Relaxed crystal structures

Hf3GaN (Pm-3m), relaxed in r2SCAN:
{"group": "Pm-3m", "cell": {"a": 4.377}, "sites": [["Ga", "1a", 0, 0, 0], ["N", "1b", 0.5, 0.5, 0.5], ["Hf", "3c", 0, 0.5, 0.5]]}
